Relaxed surfaces of Ca5Au2Tl4 (Pbam)

Miller indices refer to the conventional cell with roughly a = 18.8 Å, b = 8.3 Å, c = 3.8 Å. A slab's termination, or an adsorbate's site, needn't be the most stable one. Unless it was free, the lattice is the bulk crystal's, which may come from another functional.

A (100) slab (8 Au, 20 Ca and 16 Tl atoms), relaxed in r2SCAN:
44
Lattice="3.7351 0 0 0 16.8705 0 0 0 33.6838" pbc="T T F"
Ca 0 0.417 7.867
Tl 1.868 2.866 8.597
Tl 1.868 10.675 8.836
Ca 0 13.495 8.951
Ca 0 5.52 9.072
Tl 1.868 15.991 10.179
Tl 1.868 7.905 10.364
Au 1.868 4.411 11.14
Au 1.868 12.736 11.133
Ca 0 1.946 11.453
Ca 0 10.404 11.754
Ca 0 14.525 12.765
Ca 0 6.109 12.917
Au 1.868 0.077 13.019
Au 1.868 8.491 13.248
Tl 1.868 3.49 13.987
Tl 1.868 11.956 14.144
Ca 0 0.962 15.171
Ca 0 9.402 15.389
Tl 1.868 15.091 15.565
Tl 1.868 6.681 15.731
Ca 0 4.218 16.842
Ca 0 12.653 16.842
Tl 1.868 1.755 17.953
Tl 1.868 10.215 18.119
Ca 0 15.904 18.295
Ca 0 7.474 18.513
Tl 1.868 13.35 19.54
Tl 1.868 4.945 19.697
Au 1.868 16.814 20.436
Au 1.868 8.359 20.665
Ca 0 2.326 20.767
Ca 0 10.781 20.919
Ca 0 14.902 21.929
Ca 0 6.489 22.231
Au 1.868 4.024 22.543
Au 1.868 12.57 22.551
Tl 1.868 0.53 23.32
Tl 1.868 9.315 23.505
Ca 0 2.916 24.612
Ca 0 11.811 24.732
Tl 1.868 14.63 24.848
Tl 1.868 5.569 25.087
Ca 0 8.018 25.817

A (100) slab (4 Au, 10 Ca and 8 Tl atoms), relaxed in r2SCAN with the first 11 atoms held:
22
Lattice="3.7351 0 0 0 8.4353 0 0 0 32.4865" pbc="T T F"
Ca 0 6.117 12.842
Au 1.868 0.077 13.124
Tl 1.868 3.49 14.083
Ca 0 0.974 15.274
Tl 1.868 6.69 15.645
Ca 0 4.218 16.842
Tl 1.868 1.745 18.039
Ca 0 7.462 18.41
Tl 1.868 4.945 19.601
Au 1.868 8.358 20.56
Ca 0 2.318 20.842
Ca 0 0.32 7.833
Tl 1.868 2.617 8.754
Ca 0 5.215 9.021
Tl 1.868 7.649 10.259
Au 1.868 4.338 11.202
Ca 0 1.922 11.569
Ca 0 6.438 22.049
Au 1.868 4.056 22.555
Tl 1.868 0.474 23.511
Ca 0 3.073 24.62
Tl 1.868 5.961 24.937

A (010) slab (8 Au, 20 Ca and 16 Tl atoms), relaxed in r2SCAN:
44
Lattice="3.7351 0 0 0 18.6638 0 0 0 32.3086" pbc="T T F"
Ca 0 13.356 7.879
Tl 1.868 10.445 8.138
Ca 0 7.722 8.801
Tl 1.868 15.956 9.133
Ca 0 18.599 9.704
Au 1.868 5.603 9.88
Au 1.868 13.097 10.071
Tl 1.868 2.835 10.444
Ca 0 10.933 10.904
Tl 1.868 8.273 11.474
Ca 0 14.62 11.926
Ca 0 5.503 12.222
Tl 1.868 17.444 12.177
Ca 0 1.542 12.983
Tl 1.868 12.036 13.448
Au 1.868 3.71 13.789
Ca 0 9.256 14.098
Au 1.868 14.907 14.298
Tl 1.868 6.516 14.898
Ca 0 17.125 14.943
Tl 1.868 1.198 15.731
Ca 0 13.282 16.086
Ca 0 3.95 16.223
Tl 1.868 10.53 16.577
Ca 0 7.794 17.365
Tl 1.868 15.848 17.411
Au 1.868 5.575 18.011
Ca 0 18.588 18.21
Au 1.868 13.042 18.52
Tl 1.868 2.704 18.861
Ca 0 10.874 19.325
Tl 1.868 8.112 20.131
Ca 0 14.835 20.087
Ca 0 5.288 20.382
Tl 1.868 17.605 20.835
Ca 0 1.601 21.404
Tl 1.868 12.167 21.864
Au 1.868 3.765 22.238
Au 1.868 14.935 22.429
Ca 0 9.267 22.605
Tl 1.868 6.624 23.176
Ca 0 17.054 23.507
Tl 1.868 1.113 24.17
Ca 0 4.024 24.429

A (401) slab (16 Au, 40 Ca and 32 Tl atoms), relaxed in r2SCAN:
88
Lattice="8.4353 0 0 0 23.9073 0 0 0 25.7271" pbc="T T F"
Ca 0.905 10.671 7.538
Ca 3.312 22.625 7.538
Au 0.112 7.846 7.832
Au 4.106 19.799 7.832
Tl 2.467 2.038 7.894
Tl 1.751 13.992 7.894
Ca 1.945 5.509 8.132
Ca 2.273 17.463 8.132
Tl 3.497 8.708 8.369
Tl 0.721 20.662 8.369
Ca 0.031 0.043 8.504
Ca 4.186 11.997 8.504
Ca 6.043 6.549 8.808
Ca 6.61 18.503 8.808
Tl 7.712 3.259 8.887
Tl 4.94 15.212 8.887
Tl 6.594 9.917 9.186
Tl 6.059 21.87 9.186
Au 4.301 4.051 9.253
Au 8.352 16.004 9.253
Ca 5.173 1.237 9.498
Ca 7.48 13.191 9.498
Au 8.414 5.587 10.461
Ca 0.948 8.453 10.496
Au 4.239 17.541 10.461
Ca 3.27 20.407 10.496
Tl 1.747 11.783 10.642
Tl 2.47 23.737 10.642
Ca 1.972 3.229 11.039
Tl 3.5 6.465 10.968
Ca 2.245 15.183 11.039
Tl 0.718 18.419 10.968
Ca 4.19 9.752 11.53
Ca 0.027 21.706 11.53
Tl 7.656 1.062 11.609
Tl 4.997 13.016 11.609
Ca 6.011 4.261 11.829
Ca 6.642 16.214 11.829
Tl 6.651 7.615 11.961
Tl 6.002 19.569 11.961
Au 4.271 1.73 12.304
Au 8.382 13.684 12.304
Ca 7.502 10.852 12.461
Ca 5.151 22.806 12.461
Ca 0.934 6.052 13.266
Ca 3.284 18.006 13.266
Au 0.053 3.221 13.423
Au 4.165 15.175 13.423
Tl 1.784 9.29 13.766
Tl 2.433 21.243 13.766
Ca 1.793 0.69 13.898
Ca 2.425 12.644 13.898
Tl 3.438 3.889 14.119
Tl 0.78 15.843 14.119
Ca 4.245 7.152 14.197
Ca 8.408 19.106 14.197
Ca 6.19 1.722 14.688
Ca 6.463 13.675 14.688
Tl 4.935 10.439 14.759
Tl 7.718 22.393 14.759
Tl 6.688 5.121 15.086
Tl 5.965 17.075 15.086
Ca 7.488 8.451 15.232
Ca 5.165 20.405 15.232
Au 0.022 11.317 15.266
Au 4.196 23.271 15.266
Ca 0.956 3.714 16.23
Ca 3.262 15.668 16.23
Au 0.083 0.9 16.474
Tl 1.841 6.988 16.542
Au 4.135 12.854 16.474
Tl 2.376 18.941 16.542
Tl 3.495 1.692 16.84
Tl 0.723 13.646 16.84
Ca 2.392 10.356 16.92
Ca 1.825 22.309 16.92
Ca 4.249 4.908 17.223
Ca 8.404 16.861 17.223
Tl 4.939 8.197 17.358
Tl 7.714 20.15 17.358
Ca 6.491 11.395 17.595
Ca 6.162 23.349 17.595
Tl 6.685 2.913 17.834
Tl 5.968 14.866 17.834
Au 8.323 9.059 17.895
Au 4.329 21.013 17.895
Ca 7.53 6.233 18.189
Ca 5.123 18.187 18.189

A (210) slab (8 Au, 20 Ca and 16 Tl atoms), relaxed in r2SCAN with the first 24 atoms held:
44
Lattice="3.7351 0 0 0 25.1585 0 0 0 30.1308" pbc="T T F"
Au 1.868 4.113 11.802
Tl 1.868 20.272 12.003
Ca 0 9.751 12.495
Tl 1.868 24.389 12.986
Au 1.868 15.389 13.187
Tl 1.868 12.297 13.526
Ca 0 17.809 13.458
Ca 0 5.51 13.768
Tl 1.868 2.534 14.313
Ca 0 21.82 14.268
Tl 1.868 8.192 14.884
Au 1.868 19.624 15.045
Ca 0 14.395 15.295
Ca 0 0 15.624
Ca 0 10.763 15.953
Au 1.868 5.535 16.202
Tl 1.868 16.966 16.363
Tl 1.868 22.624 16.934
Ca 0 3.338 16.979
Ca 0 19.649 17.48
Tl 1.868 12.861 17.721
Ca 0 7.35 17.79
Au 1.868 9.769 18.06
Tl 1.868 0.77 18.261
Ca 0 25.068 7.753
Tl 1.868 22.148 8.139
Tl 1.868 2.572 8.84
Ca 0 19.431 9.393
Ca 0 5.169 9.76
Au 1.868 24.973 9.989
Tl 1.868 16.957 10.581
Ca 0 22.796 10.81
Ca 0 14.087 11.361
Tl 1.868 7.263 11.498
Ca 0 1.664 11.657
Ca 0 15.468 18.822
Tl 1.868 4.739 19.339
Au 1.868 21.012 19.543
Ca 0 23.446 19.528
Tl 1.868 17.906 19.779
Ca 0 2.173 20.61
Au 1.868 25.028 21.238
Ca 0 19.87 21.563
Tl 1.868 22.494 22.465

A (110) slab (8 Au, 20 Ca and 16 Tl atoms), relaxed in r2SCAN with the first 17 atoms held:
44
Lattice="3.7351 0 0 0 20.4815 0 0 0 29.1066" pbc="T T F"
Tl 1.868 12.455 11.638
Tl 1.868 8.131 11.676
Tl 1.868 2.813 12.963
Ca 0 0 13.436
Ca 0 5.813 13.353
Ca 0 10.241 13.436
Ca 0 14.668 13.52
Tl 1.868 17.668 13.91
Tl 1.868 8.026 15.235
Tl 1.868 12.35 15.197
Ca 0 2.765 15.747
Au 1.868 5.093 15.678
Au 1.868 15.398 15.819
Tl 1.868 20.409 16.183
Ca 0 17.619 16.815
Ca 0 10.148 17.038
Ca 0 13.807 17.521
Tl 1.868 8.851 7.538
Tl 1.868 4.38 7.733
Ca 0 19.734 7.942
Au 1.868 11.773 8.047
Au 1.868 1.596 8.13
Tl 1.868 16.994 8.458
Ca 0 14.06 9.038
Ca 0 6.647 9.292
Ca 0 10.395 9.861
Ca 0 2.611 10.259
Tl 1.868 20.238 10.632
Au 1.868 4.993 10.958
Au 1.868 15.299 11.066
Ca 0 17.6 11.17
Ca 0 6.314 17.692
Tl 1.868 3.6 18.473
Au 1.868 8.478 18.693
Ca 0 0.788 18.751
Au 1.868 18.962 18.895
Tl 1.868 15.96 19.339
Tl 1.868 11.587 19.529
Tl 1.868 6.25 20.71
Ca 0 9.192 20.83
Ca 0 13.786 21.023
Ca 0 18.131 21.031
Ca 0 3.544 21.187
Tl 1.868 0.585 21.494

A (310) slab (12 Au, 30 Ca and 24 Tl atoms), relaxed in r2SCAN:
66
Lattice="3.7351 0 0 0 31.4439 0 0 0 29.8964" pbc="T T F"
Tl 1.868 30.083 7.722
Tl 1.868 8.25 7.783
Ca 0 10.914 8.213
Tl 1.868 1.83 8.342
Ca 0 19.394 8.366
Ca 0 27.605 8.795
Au 1.868 6.07 9.489
Ca 0 23.644 9.459
Au 1.868 21.287 9.591
Tl 1.868 13.075 9.679
Ca 0 31.254 10.097
Ca 0 3.823 10.178
Ca 0 15.596 10.163
Au 1.868 25.849 10.286
Au 1.868 10.15 10.429
Tl 1.868 18.189 10.679
Ca 0 7.795 11.013
Tl 1.868 28.855 11.344
Ca 0 20.706 11.869
Tl 1.868 1.569 12.05
Ca 0 11.839 12.256
Tl 1.868 23.463 12.288
Tl 1.868 5.393 12.49
Ca 0 26.283 12.679
Tl 1.868 14.663 12.905
Tl 1.868 9.202 13.347
Ca 0 17.374 13.396
Ca 0 30.619 13.921
Ca 0 3.25 14.1
Au 1.868 28.185 14.22
Tl 1.868 19.811 14.616
Au 1.868 12.328 14.666
Ca 0 6.789 14.948
Ca 0 22.511 14.948
Au 1.868 1.249 15.231
Tl 1.868 25.21 15.28
Au 1.868 16.836 15.676
Ca 0 10.327 15.797
Ca 0 14.402 15.976
Tl 1.868 4.375 16.55
Ca 0 27.647 16.5
Tl 1.868 30.358 16.991
Ca 0 18.738 17.217
Tl 1.868 8.184 17.407
Ca 0 1.738 17.64
Tl 1.868 21.558 17.609
Tl 1.868 12.008 17.847
Ca 0 24.315 18.028
Tl 1.868 16.166 18.552
Ca 0 5.782 18.884
Tl 1.868 26.833 19.217
Au 1.868 3.427 19.467
Au 1.868 19.173 19.61
Ca 0 9.754 19.718
Ca 0 29.425 19.733
Ca 0 13.767 19.799
Tl 1.868 0.503 20.217
Au 1.868 23.734 20.305
Au 1.868 7.508 20.407
Ca 0 21.377 20.437
Ca 0 17.416 21.101
Ca 0 25.627 21.531
Tl 1.868 11.747 21.555
Ca 0 2.663 21.684
Tl 1.868 5.327 22.114
Tl 1.868 14.939 22.175

A (120) slab (12 Au, 30 Ca and 24 Tl atoms), relaxed in r2SCAN with the first 22 atoms held:
66
Lattice="3.7351 0 0 0 38.2689 0 0 0 26.7234" pbc="T T F"
Tl 1.868 30.767 11.624
Au 1.868 33.73 11.779
Ca 0 23.917 11.97
Au 1.868 12.746 12.197
Ca 0 36.025 12.18
Tl 1.868 0.623 12.322
Ca 0 3.483 12.264
Ca 0 7.359 12.337
Ca 0 28.237 12.941
Ca 0 10.846 13.545
Ca 0 14.722 13.619
Tl 1.868 17.582 13.56
Au 1.868 5.459 13.686
Ca 0 20.449 13.703
Ca 0 32.557 13.913
Au 1.868 22.744 14.104
Tl 1.868 25.706 14.259
Tl 1.868 8.319 14.907
Tl 1.868 35.418 14.897
Ca 0 0 14.998
Tl 1.868 2.851 15.1
Tl 1.868 29.95 15.089
Tl 1.868 10.603 7.61
Au 1.868 13.463 7.67
Ca 0 15.842 7.931
Au 1.868 31.018 8.051
Tl 1.868 18.648 8.176
Ca 0 4.023 8.258
Ca 0 25.396 8.273
Ca 0 21.391 8.388
Ca 0 8.125 8.782
Ca 0 29.095 9.371
Ca 0 0.261 9.467
Au 1.868 23.504 9.471
Tl 1.868 35.73 9.455
Ca 0 32.867 9.572
Ca 0 12.599 9.84
Au 1.868 2.533 9.945
Tl 1.868 5.699 10.208
Tl 1.868 26.561 10.675
Tl 1.868 15.424 10.779
Tl 1.868 9.885 10.919
Ca 0 18.156 10.917
Tl 1.868 20.994 11.075
Tl 1.868 12.637 15.731
Au 1.868 15.565 16.006
Ca 0 5.707 16.065
Ca 0 17.883 16.215
Ca 0 23.614 16.387
Tl 1.868 20.709 16.486
Ca 0 27.317 16.454
Au 1.868 32.858 16.459
Ca 0 9.979 17.087
Ca 0 34.982 17.557
Ca 0 30.926 17.707
Tl 1.868 37.753 17.764
Ca 0 2.347 17.889
Au 1.868 25.516 18.011
Ca 0 14.476 18.126
Au 1.868 4.727 18.2
Tl 1.868 7.618 18.433
Tl 1.868 17.297 18.875
Tl 1.868 28.312 18.913
Tl 1.868 11.84 19.001
Ca 0 20.172 19.152
Tl 1.868 22.896 19.171

A (320) slab (12 Au, 30 Ca and 24 Tl atoms), relaxed in r2SCAN with the first 40 atoms held:
66
Lattice="3.7351 0 0 0 45.097 0 0 0 29.6531" pbc="T T F"
Ca 0 2.245 11.748
Tl 1.868 32.651 11.704
Au 1.868 35.76 11.797
Ca 0 20.182 12.074
Au 1.868 4.603 12.352
Tl 1.868 7.712 12.445
Ca 0 38.119 12.4
Tl 1.868 28.397 12.479
Tl 1.868 44.7 12.847
Tl 1.868 17.49 13.021
Ca 0 14.468 13.148
Au 1.868 25.583 13.415
Ca 0 34.483 13.746
Ca 0 10.091 13.82
Ca 0 41.979 13.76
Ca 0 23.3 13.88
Ca 0 30.795 13.894
Au 1.868 39.696 14.225
Ca 0 5.714 14.492
Tl 1.868 2.692 14.619
Tl 1.868 20.578 14.793
Tl 1.868 12.47 15.195
Ca 0 27.16 15.239
Tl 1.868 36.881 15.161
Au 1.868 15.578 15.288
Ca 0 0 15.565
Au 1.868 29.519 15.843
Ca 0 17.937 15.892
Tl 1.868 32.627 15.936
Tl 1.868 8.216 15.97
Tl 1.868 24.519 16.338
Tl 1.868 42.405 16.512
Ca 0 39.383 16.639
Au 1.868 5.401 16.906
Ca 0 14.301 17.237
Ca 0 21.797 17.251
Ca 0 35.006 17.311
Ca 0 3.118 17.371
Ca 0 10.614 17.385
Au 1.868 19.514 17.716
Ca 0 0.953 7.744
Tl 1.868 43.102 7.737
Ca 0 40.249 8.527
Tl 1.868 3.465 9.106
Tl 1.868 37.641 9.412
Ca 0 34.697 9.81
Au 1.868 0.552 9.948
Ca 0 5.888 10.429
Ca 0 30.251 10.44
Ca 0 43.379 10.474
Ca 0 25.96 11.127
Tl 1.868 23.009 11.196
Tl 1.868 40.661 11.218
Tl 1.868 0.606 18.312
Tl 1.868 16.757 18.587
Tl 1.868 37.317 18.647
Ca 0 7.029 18.685
Au 1.868 40.506 18.852
Ca 0 42.975 19.145
Au 1.868 9.463 19.347
Tl 1.868 12.474 19.461
Tl 1.868 4.238 19.899
Ca 0 39.057 20.662
Ca 0 1.547 20.86
Au 1.868 44.268 21.082
Tl 1.868 41.567 21.876

A (710) slab (20 Au, 50 Ca and 40 Tl atoms), relaxed in r2SCAN with the first 30 atoms held:
110
Lattice="3.7351 0 0 0 61.9262 0 0 0 26.5874" pbc="T T F"
Ca 0 18.146 11.268
Tl 1.868 27.757 11.407
Ca 0 37.191 11.449
Ca 0 41.614 11.451
Ca 0 9.851 12.595
Ca 0 14.274 12.596
Tl 1.868 23.708 12.638
Ca 0 33.32 12.777
Tl 1.868 1.51 12.897
Tl 1.868 6.972 12.986
Au 1.868 16.642 13.049
Au 1.868 47.459 13.002
Tl 1.868 20.186 13.163
Ca 0 55.295 13.224
Ca 0 29.754 13.294
Ca 0 60.717 13.294
Ca 0 4.213 13.364
Tl 1.868 39.322 13.425
Au 1.868 42.866 13.539
Au 1.868 12.05 13.585
Tl 1.868 52.536 13.601
Tl 1.868 57.999 13.69
Ca 0 26.189 13.811
Tl 1.868 35.8 13.949
Ca 0 45.234 13.992
Ca 0 49.657 13.993
Ca 0 17.894 15.137
Ca 0 22.317 15.138
Tl 1.868 31.751 15.181
Ca 0 41.363 15.319
Tl 1.868 7.232 7.527
Ca 0 55.796 7.737
Ca 0 17.505 7.754
Ca 0 60.492 7.823
Au 1.868 1.043 7.89
Au 1.868 31.375 7.883
Tl 1.868 47.371 7.914
Tl 1.868 4.001 8.041
Tl 1.868 52.977 7.971
Ca 0 39.232 8.098
Ca 0 50.138 8.093
Ca 0 44.539 8.204
Au 1.868 26.97 8.328
Au 1.868 58.117 8.391
Ca 0 9.861 8.553
Ca 0 13.67 8.576
Tl 1.868 23.12 8.605
Tl 1.868 36.504 8.567
Tl 1.868 41.923 8.561
Tl 1.868 19.912 8.811
Ca 0 33.521 8.907
Ca 0 29.273 9.022
Tl 1.868 15.797 9.978
Ca 0 25.401 10.034
Ca 0 1.684 10.1
Ca 0 6.199 10.206
Au 1.868 39.393 10.378
Tl 1.868 55.31 10.392
Au 1.868 8.591 10.453
Tl 1.868 11.88 10.532
Tl 1.868 60.791 10.571
Ca 0 47.228 10.701
Ca 0 52.592 10.847
Ca 0 58.047 10.756
Ca 0 21.691 10.906
Au 1.868 34.761 10.919
Au 1.868 3.939 11.026
Tl 1.868 31.36 11.007
Tl 1.868 44.464 11.022
Tl 1.868 49.908 10.956
Tl 1.868 9.601 15.632
Tl 1.868 15.044 15.566
Tl 1.868 28.148 15.581
Au 1.868 55.569 15.562
Ca 0 6.916 15.74
Au 1.868 24.748 15.668
Ca 0 37.818 15.682
Ca 0 1.461 15.831
Ca 0 12.28 15.886
Tl 1.868 60.644 16.017
Tl 1.868 47.629 16.056
Au 1.868 50.918 16.134
Tl 1.868 4.198 16.195
Au 1.868 20.115 16.209
Ca 0 53.309 16.381
Ca 0 57.825 16.487
Ca 0 34.107 16.553
Tl 1.868 43.711 16.61
Ca 0 30.235 17.565
Ca 0 25.988 17.68
Tl 1.868 39.597 17.776
Tl 1.868 17.585 18.026
Tl 1.868 23.004 18.02
Tl 1.868 36.388 17.983
Ca 0 45.838 18.012
Ca 0 49.648 18.034
Au 1.868 1.391 18.196
Au 1.868 32.538 18.259
Ca 0 14.97 18.384
Ca 0 9.37 18.495
Ca 0 20.277 18.489
Tl 1.868 55.507 18.546
Tl 1.868 6.531 18.616
Tl 1.868 12.138 18.673
Au 1.868 28.133 18.704
Au 1.868 58.466 18.698
Ca 0 42.003 18.833
Ca 0 60.942 18.765
Ca 0 3.713 18.85
Tl 1.868 52.276 19.06

A (111) slab (16 Au, 40 Ca and 32 Tl atoms), relaxed in r2SCAN:
88
Lattice="9.2252 0 0 1.5123 18.9737 0 0 0 28.8643" pbc="T T F"
Ca 4.538 5.017 7.747
Ca 3.62 8.913 7.962
Tl 1.486 3.663 8.242
Ca 7.609 2.274 8.393
Tl 9.779 9.061 8.749
Au 2.194 6.477 8.813
Tl 8.507 13.134 8.843
Au 7.812 15.875 8.894
Tl 4.353 1.989 9.035
Ca 8.525 6.032 9.307
Ca 1.495 0.617 9.44
Ca 6.854 10.231 9.4
Ca 5.263 14.089 9.395
Tl 9.301 18.264 9.781
Au 6.201 4.262 10.023
Tl 5.524 7.251 10.028
Au 2.157 13.737 9.983
Tl 3.796 11.186 10.15
Ca 6.101 17.816 10.258
Tl 3.062 16.499 10.725
Ca 3.292 4.536 11.036
Ca 9.927 11.393 11.07
Tl 9.232 3.085 11.229
Ca 2.449 8.15 11.284
Ca 9.214 15.327 11.381
Tl 8.382 8.447 11.749
Ca 6.237 1.802 11.772
Au 0.726 5.806 12.037
Tl 6.89 12.504 11.967
Au 6.148 15.342 12.012
Tl 3.047 1.307 12.224
Ca 3.63 13.581 12.62
Ca 6.995 5.48 12.732
Ca 5.41 9.478 12.732
Ca 0.03 0.018 12.784
Tl 7.741 17.761 13.108
Au 4.669 3.625 13.549
Au 9.941 13.166 13.463
Tl 2.441 10.564 13.662
Ca 4.556 17.225 13.691
Tl 3.88 6.475 13.806
Ca 1.648 3.707 14.21
Tl 1.583 15.895 14.213
Ca 8.403 10.789 14.377
Ca 0.822 7.57 14.488
Tl 7.642 2.464 14.652
Ca 7.577 14.652 14.654
Tl 5.345 11.884 15.059
Ca 4.669 1.134 15.174
Tl 6.784 7.795 15.202
Au 4.556 14.734 15.315
Au 8.509 5.193 15.401
Tl 1.485 0.598 15.756
Ca 3.815 8.881 16.133
Ca 2.23 12.879 16.132
Ca 9.195 18.341 16.08
Ca 5.595 4.778 16.245
Tl 6.178 17.052 16.64
Au 8.499 12.553 16.827
Au 3.077 3.017 16.852
Tl 2.335 5.855 16.897
Tl 0.843 9.912 17.115
Ca 2.989 16.557 17.092
Ca 9.236 3.032 17.483
Ca 6.777 10.209 17.581
Tl 9.219 15.274 17.636
Ca 8.523 6.966 17.794
Ca 5.933 13.823 17.828
Tl 6.163 1.86 18.139
Ca 3.124 0.543 18.606
Tl 5.43 7.173 18.714
Tl 3.701 11.108 18.836
Au 3.025 14.097 18.841
Au 7.068 4.622 18.881
Tl 9.149 0.095 19.083
Ca 7.73 17.742 19.424
Ca 3.962 4.27 19.469
Ca 2.371 8.128 19.464
Ca 9.925 12.327 19.558
Tl 4.872 16.37 19.83
Au 1.413 2.484 19.97
Tl 0.718 5.225 20.021
Tl 8.671 9.298 20.115
Au 7.031 11.882 20.051
Ca 1.617 16.085 20.472
Tl 7.739 14.696 20.623
Ca 5.606 9.446 20.903
Ca 4.688 13.342 21.117
